Relaxed surfaces of SrBa12O20 (R-3)

Miller indices refer to the conventional cell with roughly a = 14.5 Å, c = 9.9 Å. A slab's termination, or an adsorbate's site, needn't be the most stable one. Unless it was free, the lattice is the bulk crystal's, which may come from another functional.

A (31-42) slab (48 Ba, 80 O and 4 Sr atoms), relaxed in r2SCAN with the first 66 atoms held:
132
Lattice="9.0293 0 0 -1.5523 23.6643 0 0 0 25.9374" pbc="T T F"
O 2.177 12.884 10.766
O -0.012 0.309 10.853
O 0.044 17.905 11.117
Ba 4.549 4.708 11.202
Ba 1.222 15.583 11.202
O 7.568 14.71 11.302
O 4.802 1.898 11.416
O 6.175 2.369 11.419
O 3.578 7.482 11.429
Ba 2.623 10.14 11.406
Ba 4.853 13.563 11.385
O 6.072 19.65 11.438
O 5.632 21.033 11.448
Ba 2.57 0.901 11.504
O 1.996 4.137 11.498
Sr 1.093 6.612 11.536
Ba 6.607 17.175 11.53
Ba 3.057 19.713 11.541
O 7.638 5.741 11.642
O 0.19 9.087 11.573
Ba -0.383 12.323 11.567
O 4.031 15.854 11.623
O 3.591 17.238 11.633
Ba 8.593 3.084 11.665
O 5.04 10.855 11.652
O 6.414 11.325 11.655
Ba 4.81 23.325 11.686
O 2.095 22.178 11.769
Ba 6.666 8.515 11.869
Ba -0.589 21.305 11.869
O 0.59 18.982 11.954
O 2.199 12.914 12.218
O 0.009 0.34 12.305
O 4.823 4.74 13.633
O 1.081 15.83 13.72
O 2.69 9.762 13.983
Ba 3.868 7.44 14.069
Ba 5.642 20.229 14.068
O 1.184 6.567 14.168
Ba 5.268 1.996 14.273
Ba 7.499 5.419 14.251
O -0.312 11.506 14.304
O -0.751 12.89 14.314
O 5.895 17.419 14.282
O 7.268 17.89 14.285
O 4.671 23.003 14.295
O 2.835 0.943 14.44
Ba 2.262 4.179 14.433
Ba 0.223 9.032 14.397
Ba 5.702 11.569 14.407
Ba 3.663 16.422 14.37
O 3.089 19.658 14.364
Sr 2.186 22.133 14.402
O 7.686 2.711 14.518
O 0.03 3.182 14.522
O 6.676 7.711 14.49
O 6.237 9.095 14.5
Ba 0.657 18.605 14.531
O -0.298 21.262 14.508
O 4.741 14.034 14.635
Ba 7.455 15.182 14.552
Ba 0.282 0.372 14.736
Ba 2.057 13.161 14.735
O 3.235 10.839 14.82
O 4.844 4.771 15.084
O 1.102 15.861 15.171
O 8.622 3.286 7.7
O -0.506 20.855 7.824
O 6.441 8.57 7.934
Ba 1.76 12.885 8.35
Ba 0.069 0.683 8.385
Ba -0.032 18.077 8.543
O 4.885 4.143 8.612
O 2.161 10.055 8.63
Ba 5.325 1.695 8.739
Ba 1.905 4.282 8.71
O 4.512 5.548 8.656
O 3.509 10.602 8.691
O 0.898 15.439 8.688
Ba 1.909 21.59 8.672
O 5.149 23.213 8.747
O 2.858 0.338 8.768
Ba 3.841 7.92 8.83
Ba 5.927 11.32 8.824
O 3.722 19.625 8.822
Ba 5.972 20.727 8.817
O 2.565 1.771 8.858
Ba 7.36 5.658 8.9
Ba -0.074 9.07 8.859
O -0.67 12.195 8.898
O 5.088 13.936 8.913
Sr 7.472 14.684 8.867
Ba 4.15 16.569 8.912
O 6.618 17.078 8.921
O 2.406 18.979 8.864
O 0.782 6.605 9.03
O 8.462 3.144 9.162
O -0.468 20.823 9.31
O 6.416 8.495 9.405
O 5.892 20.25 16.533
O 3.748 7.921 16.627
O 5.399 1.937 16.775
O 2.498 22.139 16.907
O 5.691 11.666 17.017
Ba 8.158 12.175 17.025
O 7.221 14.809 17.025
O 3.949 16.55 17.04
Ba 4.949 23.087 17.037
O 2.267 3.309 17.08
Ba 6.336 8.017 17.121
O -0.443 9.12 17.116
O 0.873 9.766 17.073
Sr 4.837 14.061 17.07
Ba 6.382 17.425 17.113
Ba 3.354 19.674 17.078
Ba -0.562 20.824 17.108
Ba 2.926 0.798 17.227
Ba 8.536 3.385 17.198
O 1.973 4.742 17.17
O 7.16 5.532 17.191
O 2.381 13.306 17.25
O -0.229 18.143 17.247
O -0.054 0.938 17.326
Ba 1.37 7.155 17.265
O 1.119 18.689 17.307
O -1.233 23.196 17.282
Ba 3.312 10.667 17.395
Ba 4.763 4.397 17.552
Ba 1.519 15.86 17.588
O 5.868 20.175 18.003
O 3.786 7.889 18.113
O 5.239 1.794 18.237

A (10-11) slab (24 Ba, 40 O and 2 Sr atoms), relaxed in r2SCAN with the first 30 atoms held:
66
Lattice="9.0293 0 0 -2.6454 8.6331 0 0 0 30.8981" pbc="T T F"
O 2.835 7.378 12.378
Ba 0.282 6.741 12.467
Ba 5.268 8.426 12.57
O 7.468 2.594 12.877
O 1.302 0.386 13.039
O 2.675 0.829 13.199
Ba 4.908 1.799 13.446
Ba 1.115 3.029 13.686
O 3.829 4.139 13.989
Ba 6.513 4.995 14.185
O 7.489 2.141 14.257
O 0.292 5.112 14.672
O 5.335 7.215 14.876
Ba 2.868 6.389 15.023
O -0.147 6.414 15.141
O 4.979 0.12 15.757
Ba 1.964 0.145 15.875
O 5.881 7.952 16.022
O 4.539 1.422 16.226
O 6.372 4.393 16.641
Ba 7.348 1.538 16.713
O 1.002 2.395 16.909
Ba 3.717 3.505 17.212
Ba -0.076 4.735 17.452
O 2.156 5.705 17.7
O 3.53 6.148 17.859
O 6.393 3.94 18.021
Ba 5.948 6.741 18.328
Ba 1.904 8.426 18.431
O -0.649 7.789 18.52
O 7.565 3.719 7.936
Ba 4.619 3.945 8.093
O 2.366 3.193 8.255
O 7.208 4.997 8.417
Ba 0.948 5.068 8.726
O 0.129 7.943 8.726
O 3.757 6.068 9.196
Ba 6.442 7.162 9.4
Ba 2.621 8.225 9.776
O 7.486 0.628 9.993
O 0.078 7.502 10.109
Ba 2.252 1.764 10.245
O -0.196 1.043 10.282
Ba 7.305 3.314 10.546
O 4.716 2.784 10.579
O 1.209 4.259 11.303
Sr 3.752 5.038 11.52
O 6.246 5.983 11.748
O 7.615 0.551 19.15
Sr 1.079 1.495 19.378
O 3.623 2.275 19.595
O 0.115 3.75 20.319
Ba 6.556 3.22 20.352
O 5.028 5.491 20.616
Ba 2.58 4.769 20.653
O 2.108 7.665 20.79
O 6.375 5.906 20.905
Ba -0.435 6.942 21.122
Ba 4.774 8.005 21.498
O 1.075 0.465 21.702
Ba 3.884 1.466 22.172
O 2.058 7.224 22.173
O 6.653 1.537 22.481
O 2.465 3.341 22.643
Ba 0.213 2.589 22.805
O 6.296 2.815 22.962

A (21-31) slab (36 Ba, 60 O and 3 Sr atoms), relaxed in r2SCAN with the first 33 atoms held:
99
Lattice="9.0293 0 0 1.0931 15.7834 0 0 0 28.3087" pbc="T T F"
Ba 6.513 9.57 12.198
Ba 2.868 11.196 12.231
O 7.468 6.837 12.259
O 8.882 11.276 12.321
O 5.881 13.049 12.319
O 3.829 8.73 12.454
O 9.322 9.913 12.562
Ba 1.115 7.616 12.744
Ba 4.908 6.43 13.148
Ba 7.913 4.254 13.386
O 2.675 5.465 13.416
O 1.302 5.002 13.498
O 5.481 3.249 13.742
O 7.489 7.13 13.681
O 8.869 1.645 13.892
Ba 2.928 2.741 14.137
Sr 6.384 0.809 14.154
Ba 1.904 14.659 14.172
O 4.992 15.755 14.417
O 6.372 10.27 14.628
O 8.38 14.151 14.566
O 3.53 12.398 14.81
O 2.156 11.935 14.893
Ba 5.948 13.146 14.922
Ba 8.953 10.97 15.16
Ba 3.717 9.784 15.565
O 4.539 7.487 15.747
O 1.002 8.671 15.855
O 7.98 4.351 15.989
O 4.979 6.124 15.988
O 6.393 10.564 16.05
Ba 1.964 6.205 16.078
Ba 7.348 7.83 16.111
Ba 3.03 1.88 7.763
O 1.521 3.69 7.894
O 4.645 14.815 7.925
Ba 8.151 2.957 8.045
O 5.257 3.276 8.164
O 5.628 1.879 8.352
O 8.745 0.62 8.682
Ba 7.386 15.289 8.843
Ba 2.173 14.257 8.987
Ba 5.299 11.5 9.058
O 9.034 13.033 9.173
O 7.686 12.5 9.276
O 4.823 14.345 9.279
O 6.166 9.064 9.738
Ba 9.449 10.169 9.73
O 2.912 10.677 9.687
Ba 6.963 6.481 9.838
Ba 2.127 5.062 9.983
Sr 3.709 8.311 10.075
O 1.314 7.642 10.174
O 2.777 1.754 10.28
O 8.781 4.275 10.416
O 4.623 5.962 10.512
O 7.445 3.744 10.624
Ba 5.168 2.878 10.9
Ba 9.097 1.599 11.214
O 6.17 0.305 11.435
O 1.87 15.035 11.517
O 5.374 11.924 11.575
O 2.681 2.247 11.654
O 2.319 13.659 11.686
Ba 8.38 13.645 11.809
Ba 4.704 15.35 11.799
Ba 9.157 2.05 16.51
Ba 5.481 3.755 16.5
O 2.513 3.742 16.623
O 8.487 5.476 16.733
O 2.151 15.153 16.655
O 2.962 2.366 16.792
O 6.598 1.312 16.874
Ba 3.671 0.018 17.095
Ba 8.693 14.523 17.409
O 6.416 13.656 17.685
O 9.238 11.439 17.797
O 5.08 13.126 17.892
O 2.054 15.647 18.029
O 3.518 9.759 18.135
Sr 1.123 9.089 18.234
Ba 2.704 12.338 18.325
Ba 6.898 10.919 18.471
O 1.919 6.723 18.622
Ba 4.412 7.231 18.578
O 7.695 8.336 18.571
O 9.038 3.056 19.03
O 6.175 4.901 19.032
O 4.827 4.368 19.136
Ba 2.659 3.143 19.322
Ba 8.562 5.9 19.251
Ba 6.475 2.111 19.466
O 4.022 0.997 19.626
O 8.232 15.521 19.957
O 8.604 14.125 20.144
Ba 5.71 14.444 20.264
O 0.186 2.585 20.383
O 3.311 13.71 20.415
Ba 1.802 15.52 20.546

A (12-32) slab (36 Ba, 60 O and 3 Sr atoms), relaxed in r2SCAN with the first 39 atoms held:
99
Lattice="10.7371 0 0 -4.4493 16.5094 0 0 0 27.24" pbc="T T F"
Ba 3.098 5.566 11.639
O 4.284 7.705 11.602
O 1.084 3.743 11.889
O 1.673 13.859 11.895
Ba -0.341 12.037 12.146
O -1.526 9.897 12.183
O -2.312 8.683 12.307
O 2.257 3.079 12.43
O 1.952 10.353 12.409
Ba 6.842 6.719 12.535
O 5.605 4.37 12.63
Ba 0.219 1.13 12.654
O 5.041 15.083 12.746
O 8.973 5.336 13.116
Ba 3.587 12.683 13.066
Ba 4.364 2.126 13.228
O -2.2 16.124 13.372
O 6.526 0.46 13.482
Ba 7.889 3.014 13.587
Sr -3.53 13.864 13.62
Ba 0.237 8.204 13.653
O 1.6 10.757 13.758
O 5.877 11.603 13.868
Ba 3.762 9.092 14.013
O -0.846 5.882 14.124
Ba 0.09 15.044 14.174
O -1.364 12.644 14.494
O 2.522 6.847 14.61
Ba 7.907 10.088 14.587
Ba 1.284 4.499 14.705
O 6.174 0.865 14.831
O 5.869 8.138 14.81
O -0.299 2.535 14.933
O 9.652 1.32 15.057
Ba 4.018 15.69 15.094
O 2.004 13.868 15.345
O 7.042 7.474 15.351
O 3.843 3.512 15.638
Ba 5.028 5.652 15.601
O -0.807 4.147 8.163
Ba 9.625 1.728 8.739
O 0.49 3.692 8.713
O 3.948 16.107 8.875
O 1.211 0.161 8.969
O 3.226 14.868 9.043
Ba 5.452 6.82 9.053
O 4.604 11.626 9.4
Ba 2.036 12.821 9.372
Ba 2.596 2.679 9.585
O 4.273 4.805 9.565
O 0.602 10.713 9.639
O 1.225 7.181 9.828
Ba -0.818 8.8 9.845
O 7.315 5.921 10.09
Ba 5.621 14.503 10.157
O 0.745 0.558 10.308
Ba 2.747 9.429 10.275
Sr 6.237 3.617 10.409
Ba -0.789 5.053 10.539
O 4.688 1.46 10.723
O 4.191 12.053 10.749
Ba -1.6 15.604 10.741
Ba 6.89 0.005 11.01
O 8.353 2.379 11.036
O 0.904 7.497 11.243
O 5.222 8.766 11.217
O -2.945 13.271 11.239
O 0.522 14.42 11.208
Ba 6.583 10.997 11.254
Ba 1.543 0.22 15.986
O 2.905 2.452 16.023
O 7.222 3.72 15.997
O 3.155 13.307 16.032
O 6.622 14.456 16.001
O -0.227 8.838 16.204
Ba 1.236 11.212 16.23
O 3.438 9.757 16.517
Ba 5.277 12.123 16.499
O -0.514 15.674 16.491
Ba 8.916 6.165 16.701
Sr 1.89 7.601 16.831
O 7.381 10.66 16.933
Ba 5.38 1.788 16.965
O 0.811 5.296 17.15
Ba -1.944 13.224 17.083
Ba 8.944 2.417 17.395
O 6.902 4.037 17.412
O 7.524 0.505 17.601
O 3.853 6.413 17.675
Ba 5.531 8.538 17.655
O -0.927 16.101 17.84
Ba 1.641 14.906 17.868
Ba 2.674 4.398 18.187
O 0.451 12.859 18.197
O 6.915 11.057 18.271
O -0.271 11.62 18.365
O 7.637 7.526 18.527
Ba -1.499 9.49 18.501
O -1.804 7.071 19.077

A (31-42) slab (72 Ba, 120 O and 6 Sr atoms), relaxed in r2SCAN with the first 66 atoms held:
198
Lattice="9.0293 0 0 -1.5523 23.6643 0 0 0 31.6701" pbc="T T F"
O 4.823 4.74 13.633
O 1.081 15.83 13.72
O 2.69 9.762 13.983
Ba 3.868 7.44 14.069
Ba 5.642 20.229 14.068
O 1.184 6.567 14.168
Ba 5.268 1.996 14.273
Ba 7.499 5.419 14.251
O -0.312 11.506 14.304
O -0.751 12.89 14.314
O 5.895 17.419 14.282
O 7.268 17.89 14.285
O 4.671 23.003 14.295
O 2.835 0.943 14.44
Ba 2.262 4.179 14.433
Ba 0.223 9.032 14.397
Ba 5.702 11.569 14.407
Ba 3.663 16.422 14.37
O 3.089 19.658 14.364
Sr 2.186 22.133 14.402
O 7.686 2.711 14.518
O 0.03 3.182 14.522
O 6.676 7.711 14.49
O 6.237 9.095 14.5
Ba 0.657 18.605 14.531
O -0.298 21.262 14.508
O 4.741 14.034 14.635
Ba 7.455 15.182 14.552
Ba 0.282 0.372 14.736
Ba 2.057 13.161 14.735
O 3.235 10.839 14.82
O 4.844 4.771 15.084
O 1.102 15.861 15.171
O 5.916 20.261 16.499
O 3.726 7.687 16.586
O 5.335 1.619 16.85
Ba -0.741 12.086 16.934
Ba 4.961 22.961 16.935
O 2.277 22.088 17.035
O -0.489 9.276 17.148
Ba 6.361 17.517 17.139
Ba -0.437 20.94 17.118
O 2.333 3.363 17.17
O 1.894 4.747 17.181
Ba 6.308 8.278 17.237
O 0.885 9.746 17.152
O 5.735 11.514 17.23
O 7.316 14.86 17.162
Ba 2.868 0.889 17.263
Ba 8.348 3.426 17.273
Sr 4.832 13.989 17.268
O 3.929 16.464 17.306
Ba 3.355 19.7 17.3
O 8.882 0.951 17.366
Ba 1.071 7.038 17.419
Ba 3.302 10.461 17.398
O 2.347 13.119 17.375
O -0.251 18.232 17.385
O 1.123 18.703 17.388
O -1.26 23.232 17.356
O 7.386 5.891 17.502
Ba 4.702 5.018 17.601
Ba 1.375 15.893 17.602
O 5.881 2.696 17.687
O 3.747 7.717 18.037
O 5.937 20.292 17.951
O 8.63 3.36 7.689
O -0.519 20.822 7.817
O 6.46 8.606 7.903
Ba 0.071 0.768 8.346
Ba 1.779 12.882 8.332
Ba 0.063 18.059 8.403
O 4.88 4.191 8.594
O 4.521 5.6 8.627
O 2.841 0.393 8.73
Ba 5.294 1.742 8.705
Ba 1.921 4.336 8.719
O 2.182 10.089 8.65
O 3.532 10.638 8.702
O 0.97 15.37 8.722
O 2.485 18.975 8.729
Ba 1.877 21.624 8.737
O 2.553 1.827 8.839
Ba 7.366 5.677 8.828
Ba 3.853 7.964 8.791
Ba 5.957 11.371 8.826
O 3.765 19.682 8.79
Ba 5.986 20.778 8.822
O 5.186 23.298 8.784
Ba -0.068 9.108 8.877
Ba 4.312 16.58 8.903
O 0.78 6.653 9.033
O -0.619 12.193 8.952
O 5.204 13.918 8.993
Sr 7.565 14.684 8.987
O 6.741 17.071 8.959
O 8.48 3.2 9.15
O -0.461 20.654 9.294
O 6.42 8.515 9.371
O 0.067 0.257 10.813
O 2.256 12.886 10.752
O 0.426 17.942 10.887
Ba 4.591 4.8 11.187
Ba 1.417 15.534 11.211
O 6.175 2.406 11.301
O 4.813 1.903 11.383
O 3.655 7.544 11.4
Ba 2.669 10.2 11.404
O 7.654 14.708 11.444
O 6.051 19.688 11.409
Ba 2.573 0.917 11.477
O 1.963 4.207 11.468
Sr 1.071 6.646 11.532
Ba 4.934 13.586 11.492
O 3.687 17.235 11.524
Ba 2.935 19.569 11.452
O 5.563 21.055 11.474
O 1.919 22.084 11.48
O 7.564 5.681 11.577
O 0.174 9.072 11.57
O 6.453 11.29 11.639
Ba -0.328 12.299 11.623
O 4.219 15.893 11.562
Ba 6.896 17.287 11.572
Ba 4.9 23.387 11.59
Ba 8.59 3.178 11.668
O 5.071 10.848 11.685
Ba 6.601 8.496 11.828
Ba -0.628 21.289 11.839
O 0.332 18.85 12.029
O 2.257 12.935 12.209
O 0.053 0.359 12.264
O -0.512 12.099 19.406
O 4.761 23.187 19.461
O 6.686 17.272 19.641
Ba 1.969 3.962 19.843
Ba 7.646 14.833 19.831
Ba 8.898 0.158 20.047
O 2.117 1.168 20.031
O 3.499 1.609 19.985
Ba -0.02 9.279 20.002
O 8.396 3.385 20.1
Sr 7.499 5.812 20.138
O 1.006 6.776 20.093
Ba 2.118 12.735 20.08
Ba 0.122 18.835 20.098
O 3.33 18.887 20.146
O 2.799 20.229 20.108
O 6.607 8.251 20.202
Ba 5.997 11.541 20.193
O 5.099 14.038 20.19
O 1.454 15.067 20.196
Ba 4.083 16.553 20.218
O -0.636 21.414 20.226
Ba 2.084 22.536 20.178
Ba 5.901 2.258 20.266
O 4.915 4.914 20.27
O 3.757 10.554 20.287
O 0.967 16.434 20.261
O 2.395 10.052 20.369
Ba 3.979 7.658 20.483
Ba 5.601 20.587 20.459
O 6.592 18.18 20.783
O -0.526 12.201 20.858
O 4.762 23.236 20.918
O 2.15 3.942 22.299
O 7.479 15.468 22.376
O 0.09 9.257 22.52
O 7.79 5.805 22.638
O 0.16 0.265 22.718
O 0.277 19.051 22.711
Sr -0.548 21.438 22.684
O 1.814 22.204 22.677
Ba 2.613 1.087 22.844
Ba 8.638 3.349 22.793
Ba 1.204 6.78 22.842
O 6.017 10.631 22.831
Ba 1.032 15.344 22.848
Ba 2.706 19.542 22.767
Ba 4.717 4.494 22.879
O 5.729 12.064 22.94
O 1.832 12.823 22.886
Ba 5.141 14.498 22.933
O 3.253 16.439 22.88
O 4.533 17.147 22.941
O 6.048 20.752 22.948
O 5.038 1.82 22.968
O 6.388 2.368 23.02
O 4.049 6.858 23.043
Ba 6.649 8.122 22.951
Ba 3.276 10.716 22.965
O 3.691 8.267 23.076
Ba -0.53 11.69 23.324
Ba 6.955 18.063 23.268
Ba 5.239 23.24 23.338
O 2.11 3.852 23.767
O 7.537 15.3 23.853
O -0.06 9.097 23.982
